Relaxed structures from a DFT study of an O vacancy near the interface of SiO2 on the polar faces of GaN

They can include metastable forms and reference structures, such as a clean host or a free molecule. Learned potentials proposed many of the starting structures, and made any amorphous part.

A periodic cell (Ga158H12N150O145Si66, charge +1, net moment 1 μB), relaxed in HSE06:
531
Lattice="11.0371 11.4701 0 -11.9201 11.4701 0 0.483 -0.349 25.1699" pbc="T T T"
N 2.279 8.78 0.322
N -3.05 7.212 0.517
N -9.182 8.852 0.459
N -3.464 18.672 0.517
N 0.117 6.498 0.606
N -6.894 11.108 0.627
N 4.59 11.091 0.575
N -2.108 4.189 0.665
N 3.243 5.717 0.688
N -6.084 8.004 0.705
N 5.406 7.987 0.669
N -2.539 15.647 0.7
N -5.662 16.338 0.749
N 5.788 16.333 0.738
N 2.775 17.19 0.709
N -0.325 17.942 0.72
N 1.006 3.468 0.844
N -0.798 9.542 0.789
N -3.778 10.341 0.843
N 7.714 10.343 0.849
N 1.422 11.849 0.773
N 0.56 14.911 0.827
N -1.216 21.027 0.842
N -1.172 1.189 0.916
N -10.04 11.927 0.865
N -1.616 12.647 0.887
N -4.726 13.389 0.913
N 6.743 13.386 0.893
N 3.639 14.161 0.931
N -7.807 14.181 0.978
Ga 1.893 7.026 1.236
Ga -1.26 7.727 1.23
Ga -7.418 9.345 1.242
Ga 4.084 9.329 1.188
Ga -0.371 4.73 1.34
Ga -3.49 5.422 1.257
Ga -4.311 8.55 1.35
Ga 7.199 8.538 1.327
Ga 1.006 10.031 1.266
Ga -10.46 10.085 1.338
Ga 3.25 12.321 1.299
Ga -3.9 16.898 1.277
Ga 1.434 18.525 1.27
Ga -1.666 19.198 1.267
Ga -2.516 2.428 1.429
Ga 2.767 3.978 1.431
Ga 5.014 6.186 1.375
Ga -5.172 11.581 1.403
Ga 6.308 11.572 1.38
Ga -8.21 12.346 1.372
Ga -2.944 13.897 1.438
Ga 2.31 15.449 1.419
Ga -0.796 16.196 1.359
Ga 4.541 17.66 1.375
Ga 0.555 1.698 1.513
Ga -2.043 10.883 1.482
Ga 9.447 10.884 1.501
Ga 0.125 13.136 1.456
Ga -6.039 14.649 1.541
Ga 5.409 14.633 1.514
N -3.437 5.487 3.239
N 1.885 7.027 3.203
N -1.24 7.757 3.204
N -7.399 9.314 3.234
N 4.075 9.3 3.18
N 1.009 10.042 3.229
N 1.446 18.509 3.25
N -0.344 4.724 3.284
N 4.979 6.246 3.304
N -4.305 8.533 3.288
N 7.177 8.527 3.274
N 6.296 11.581 3.333
N 3.216 12.345 3.285
N -8.253 12.356 3.346
N 2.313 15.437 3.35
N -0.783 16.185 3.314
N -3.872 16.961 3.262
N 4.531 17.718 3.311
N -1.682 19.237 3.251
N 0.568 21.536 3.294
N 0.571 1.675 3.427
N 2.758 3.971 3.358
N -2.076 10.836 3.4
N 9.402 10.839 3.42
N -5.18 11.588 3.357
N 0.134 13.13 3.38
N -2.977 13.902 3.386
N 8.495 13.906 3.377
N 5.406 14.65 3.423
N -6.061 14.66 3.45
Ga 3.213 5.757 3.941
Ga 0.106 6.515 3.887
Ga -2.988 7.25 3.925
Ga -6.082 8.04 3.932
Ga 5.404 8.038 3.916
Ga 2.336 8.8 3.899
Ga -0.752 9.527 3.916
Ga 4.525 11.073 3.93
Ga 1.458 11.829 3.93
Ga 2.76 17.228 3.945
Ga -0.333 17.984 3.907
Ga -3.426 18.725 3.948
Ga 1.893 20.277 3.938
Ga 0.991 3.473 3.99
Ga -2.119 4.236 3.95
Ga -3.856 10.313 3.978
Ga 7.619 10.307 3.974
Ga -6.946 11.075 3.976
Ga -10.02 11.842 3.978
Ga -1.64 12.633 4.008
Ga 9.83 12.635 4.022
Ga -4.738 13.369 4.021
Ga 6.732 13.363 4
Ga -7.844 14.145 4.014
Ga 3.622 14.133 3.983
Ga 0.547 14.929 3.978
Ga -2.554 15.705 3.968
Ga -5.613 16.463 3.998
Ga 5.856 16.454 3.974
Ga -1.194 21.003 3.953
N 0.111 6.513 5.847
N 0.989 3.462 5.917
N -2.12 4.24 5.895
N 3.225 5.75 5.881
N -2.986 7.27 5.883
N -6.066 8.041 5.899
N 5.412 8.038 5.88
N 2.338 8.812 5.853
N -0.751 9.545 5.864
N -3.858 10.32 5.928
N 7.615 10.312 5.926
N -6.945 11.085 5.938
N 4.53 11.084 5.888
N -10.036 11.845 5.928
N 1.44 11.843 5.883
N 6.717 13.378 5.933
N 3.621 14.152 5.933
N 0.541 14.926 5.909
N -2.567 15.712 5.916
N -5.634 16.472 5.941
N 5.85 16.463 5.917
N 2.774 17.222 5.889
N -0.331 17.986 5.878
N -3.435 18.742 5.909
N 1.896 20.288 5.895
N -1.191 21.017 5.901
N -1.652 12.628 5.953
N 9.827 12.626 5.963
N -4.763 13.386 5.955
N -7.854 14.159 5.961
Ga -0.345 4.722 6.519
Ga 1.895 7.018 6.473
Ga -1.222 7.783 6.519
Ga 4.105 9.306 6.541
Ga 0.998 10.07 6.526
Ga -2.074 10.813 6.532
Ga 9.396 10.81 6.544
Ga 3.199 12.352 6.537
Ga 0.137 13.137 6.54
Ga -2.996 13.92 6.542
Ga 8.48 13.917 6.528
Ga 5.4 14.677 6.548
Ga 2.295 15.452 6.547
Ga -0.786 16.194 6.528
Ga 1.45 18.496 6.505
Ga -1.669 19.253 6.545
Ga 0.576 1.67 6.556
Ga 2.741 3.988 6.567
Ga -3.438 5.503 6.581
Ga 4.969 6.273 6.596
Ga -4.302 8.54 6.566
Ga 7.163 8.538 6.585
Ga -7.38 9.303 6.575
Ga -5.176 11.6 6.579
Ga 6.293 11.592 6.561
Ga -8.28 12.362 6.569
Ga -6.078 14.688 6.579
Ga -3.885 16.976 6.608
Ga 4.529 17.73 6.572
Ga 0.556 21.538 6.569
N 1.916 7.013 8.387
N 1.471 18.503 8.431
N 0.584 1.665 8.506
N 2.712 4 8.511
N -0.351 4.704 8.456
N -3.456 5.509 8.541
N -1.228 7.793 8.473
N -4.291 8.554 8.529
N -7.365 9.307 8.548
N 4.118 9.316 8.495
N 0.995 10.086 8.489
N -2.054 10.804 8.482
N 9.415 10.8 8.491
N -5.167 11.615 8.537
N 6.299 11.604 8.516
N -8.288 12.37 8.524
N 3.195 12.364 8.49
N 0.139 13.141 8.491
N -3.021 13.926 8.47
N 8.463 13.922 8.451
N -6.098 14.709 8.527
N 5.389 14.695 8.495
N 2.265 15.47 8.489
N -0.797 16.181 8.47
N 4.536 17.734 8.534
N -1.684 19.261 8.5
N 0.553 21.544 8.538
N 4.969 6.284 8.567
N 7.159 8.549 8.552
N -3.915 16.978 8.571
Ga 0.15 6.509 8.97
Ga 2.331 8.779 9.04
Ga -1.672 12.642 9.002
Ga 9.804 12.636 9.003
Ga -0.302 17.985 9.001
Ga -2.12 4.219 9.117
Ga -6.941 11.12 9.12
Ga 4.529 11.104 9.13
Ga 6.709 13.413 9.126
Ga -7.879 14.199 9.103
Ga 3.599 14.192 9.059
Ga -2.568 15.697 9.135
Ga 1.875 20.255 9.135
Ga 0.964 3.45 9.184
Ga 3.198 5.766 9.2
Ga -2.978 7.28 9.195
Ga -6.026 8.019 9.201
Ga -0.735 9.538 9.175
Ga -3.814 10.34 9.161
Ga 7.649 10.335 9.161
Ga -10.046 11.852 9.193
Ga 1.44 11.864 9.156
Ga -4.779 13.433 9.158
Ga 0.518 14.926 9.175
Ga 5.819 16.448 9.239
Ga 2.76 17.232 9.176
Ga -3.441 18.753 9.217
Ga -1.192 21.005 9.207
Ga 5.411 8.053 9.264
Ga -5.68 16.463 9.289
N 0.208 6.505 10.831
N 2.334 8.758 10.924
N 9.772 12.648 10.877
N -1.711 12.656 10.877
N -0.239 17.995 10.865
N -7.943 14.216 11.006
N 3.543 14.227 10.954
N -2.132 4.216 11.052
N 3.208 5.755 11.138
N -3.741 10.38 11.106
N 7.72 10.374 11.102
N -6.954 11.137 11.118
N 4.513 11.137 11.12
N 6.684 13.431 11.068
N -4.824 13.457 11.109
N -2.586 15.696 11.071
N 2.777 17.23 11.103
N 1.914 20.264 11.079
N 0.89 3.421 11.197
N -2.973 7.282 11.177
N -5.997 8.056 11.217
N -10.03 11.855 11.216
N 1.455 11.883 11.19
N 0.442 14.9 11.194
N 5.786 16.429 11.248
N -3.446 18.753 11.197
N 5.405 8.117 11.294
N -0.676 9.489 11.261
N -5.734 16.447 11.314
N -1.144 20.958 11.269
Ga -7.37 9.322 11.471
Ga -0.382 4.833 11.58
Ga -1.127 7.586 11.649
Ga 9.521 10.913 11.65
Ga -8.247 12.469 11.617
Ga 3.263 12.493 11.627
Ga -0.833 16.315 11.602
Ga 0.421 1.576 11.701
Ga 1.867 7.021 11.727
Ga 3.966 9.375 11.663
Ga -1.937 10.917 11.664
Ga -5.127 11.647 11.685
Ga 6.337 11.637 11.689
Ga -0.025 13.049 11.68
Ga -3.012 13.903 11.655
Ga 8.478 13.892 11.651
Ga 5.286 14.596 11.743
Ga -1.598 19.064 11.676
Ga 2.69 3.99 11.845
Ga -3.453 5.455 11.788
Ga 1.155 10.031 11.76
Ga 2.261 15.463 11.794
Ga -3.919 16.932 11.815
Ga 1.437 18.467 11.777
Ga -4.214 8.638 11.886
Ga 7.23 8.648 11.906
Ga -6.232 14.608 11.856
Ga 4.477 17.735 11.94
Ga 0.648 21.506 11.918
Ga 4.886 6.317 12.011
O -0.799 6.064 13.03
O -1.286 17.523 13.057
O -0.357 0.464 13.151
O 2.403 9.892 13.214
O -0.869 11.859 13.155
H 1.665 7.162 13.251
O 4.551 13.667 13.25
H 2.237 15.39 13.326
H 1.224 18.438 13.294
H 2.621 3.955 13.383
O -5.225 11.453 13.444
O -2.851 13.567 13.424
O 8.663 13.593 13.428
O -7.069 13.802 13.397
O 6.369 11.449 13.454
O -3.218 5.346 13.578
O -9.867 9.88 13.645
O -3.71 16.814 13.606
O -4.087 9.045 13.663
O 7.483 9.044 13.678
O 4.755 6.572 13.838
O 4.416 17.855 13.76
Si -1.794 5.626 14.249
Si -1.995 12.479 14.231
Si 9.556 12.526 14.228
Si -2.285 17.088 14.277
Si -4.356 10.48 14.376
Si 7.254 10.487 14.381
O -2.897 11.198 14.673
O 8.713 11.201 14.656
O -8.202 8.142 14.824
Si 2.725 9.742 14.817
Si 4.64 14.054 14.834
Si -8.988 9.549 14.941
O 5.702 15.292 14.91
O -1.214 4.338 15.003
O -7.851 10.703 15.049
O 3.912 10.804 14.965
Si -6.964 14.099 15.005
O -1.725 15.789 15.036
O -5.8 15.245 15.057
Si 3.577 18.201 15.092
Si 3.984 6.825 15.234
O 3.225 8.263 15.177
O -1.748 6.899 15.254
O 2.449 17.039 15.341
O -2.236 18.36 15.284
O 2.839 5.682 15.429
O 3.173 14.481 15.375
O -0.744 1.791 15.468
O -1.234 13.214 15.452
O -5.266 10.404 15.719
O 0.621 15.047 15.727
O 1.492 10.188 15.758
O 6.398 10.455 15.767
O -6.527 12.786 15.843
O 5.199 12.877 15.789
O -8.298 14.681 15.755
O 1.086 3.641 15.905
Si -0.482 3.306 16.001
Si -6.657 11.179 16.034
Si 5.034 11.284 16.012
Si -0.945 14.731 15.967
Si 2.134 15.576 15.958
O -3.987 5.956 16.064
O -4.435 17.378 16.148
Si 2.516 4.313 16.226
Si 6.439 15.908 16.204
Si -5.054 15.872 16.33
O 1.183 20.991 16.292
Si -2.822 7.047 16.439
O -6.581 6.88 16.49
Si -3.273 18.481 16.504
O 4.897 6.87 16.621
O -3.103 8.635 16.634
O 8.313 8.584 16.739
O -0.899 10.196 16.686
O 7.543 14.863 16.74
O -3.947 14.818 16.832
O -1.292 21.37 16.9
Si 0.659 9.972 17.141
Si -2.282 9.791 17.431
O 5.302 16.047 17.355
O -1.06 3.435 17.52
O 4.469 10.967 17.489
O -1.476 14.826 17.513
O 2.275 15.681 17.543
O -6.182 16.034 17.491
Si 0.181 21.064 17.525
Si 9.161 9.708 17.555
O -7.053 10.788 17.554
O -3.233 11.06 17.712
O 2.385 4.774 17.787
Si -6.099 6.084 17.839
O 8.305 11.067 17.753
O -2.244 6.572 17.875
O -2.637 18 17.913
Si 5.418 6.085 17.962
Si -2.585 3.303 18.084
Si -2.989 14.721 18.137
O 1.107 11.024 18.333
O 0.196 19.655 18.345
O -10.405 10.803 18.522
O -4.768 6.588 18.68
O 6.778 6.575 18.739
O -1.785 9.283 18.901
O -3.242 13.347 18.94
O 8.248 13.4 18.887
Si 2.456 16.447 18.93
O 3.711 17.474 18.878
Si 4.647 11.395 19.03
O -3.056 4.478 19.107
O 4.261 6.034 19.093
Si -3.249 6.085 19.05
O 9.514 9.256 19.075
Si -6.831 11.192 19.1
Si -3.733 11.815 19.064
Si 7.764 11.876 19.062
Si -3.628 17.523 19.108
O 6.179 11.808 19.233
O -3.416 15.914 19.162
Si 3.003 5.029 19.257
O -5.304 11.664 19.276
O 3.75 12.709 19.33
O 1.135 17.307 19.284
O -7.72 12.502 19.392
Si 0.648 18.803 19.648
O 3.402 3.566 19.741
O 4.229 10.072 19.916
Si 0.957 11.517 19.883
Si -10.537 11.388 20.03
O 2.766 15.258 19.962
O -7.242 9.932 20.059
O 1.315 13.084 20.073
O 1.802 1.482 20.172
Si -1.765 10.125 20.29
O -3.06 11.076 20.347
Si -8.591 13.531 20.262
Si 2.828 13.683 20.253
O 1.896 19.571 20.312
O 2.066 5.716 20.431
O 2.216 8.293 20.374
Si 9.615 10.167 20.414
O -0.514 11.133 20.396
O 8.369 11.188 20.405
O -2.763 6.716 20.454
O 10.908 11.126 20.513
O -3.204 18.179 20.508
O -0.584 18.632 20.705
O -0.118 6.957 20.93
Si 3.05 9.603 20.904
O 1.977 10.794 20.922
Si -8.47 9.401 20.986
O -9.556 10.597 21.036
Si 1.474 7.066 21.08
Si -1.623 7.364 21.378
O -1.716 8.973 21.418
Si -2.034 18.896 21.355
O -2.28 20.487 21.537
O -7.95 13.679 21.732
O 3.487 13.667 21.723
O 5.004 11.528 22.271
O 3.436 9.128 22.422
O -6.543 11.52 22.363
O -8.185 8.967 22.533
Si -7.082 12.939 22.848
Si 4.379 12.9 22.797
O -1.813 6.771 22.893
O 1.563 7.381 22.853
O -2.19 18.258 22.867
O -0.44 4.517 23.448
O 5.012 4.569 23.448
O -5.729 8.954 23.44
O 5.763 8.95 23.419
O -0.837 16.048 23.549
O 4.496 15.975 23.47
O 0.722 19.103 23.517
O -1.711 2.184 23.618
O -3.141 4.36 23.597
O 2.39 4.944 23.556
O 6.996 6.559 23.642
Si 2.488 8.634 23.648
O -5.903 13.726 23.637
O -2.124 13.702 23.606
O 5.527 13.684 23.634
O -3.529 15.894 23.632
O 1.895 16.492 23.559
O -4.511 6.564 23.674
Ga 5.635 10.701 23.745
O 0.672 12.517 23.657
O 1.13 1.187 23.758
O 4.243 6.948 23.76
O 8.321 8.628 23.827
O -3.165 8.655 23.779
O 1.589 10.009 23.784
O -1.589 10.638 23.832
Ga -5.888 10.688 23.812
O -4.149 11.239 23.834
O 7.374 11.218 23.813
O 3.821 18.385 23.818
Si 1.865 20.17 23.807
Ga 0.799 5.705 23.907
O -9.855 10.186 23.89
O 9.929 10.63 23.863
O 3.259 12.297 23.885
Ga 0.337 17.36 23.927
Si -3.368 18.516 23.946
Si -1.719 3.725 24.015
Si -2.98 7.08 23.967
O -8.214 12.469 23.977
Si -2.11 15.235 24.047
Ga -5.278 15.471 23.975
Ga 6.141 15.45 23.963
Ga -0.613 0.872 24.114
Si 3.827 5.374 24.078
Si 5.758 7.544 24.073
Si -5.756 7.552 24.108
Ga -1.075 12.348 24.083
Si 3.339 16.848 24.082
Si -3.058 10.173 24.248
Si 1.843 11.591 24.18
Si 8.458 10.153 24.257
Si -9.609 11.729 24.277
H 1.508 3.013 24.996
H -0.4 9.358 24.952
H 7.201 12.999 25.04
H 1.058 14.538 24.974
H -0.783 20.802 24.998
H -4.281 13.001 25.06
H -7.218 13.839 25.136
H 4.24 13.849 25.089
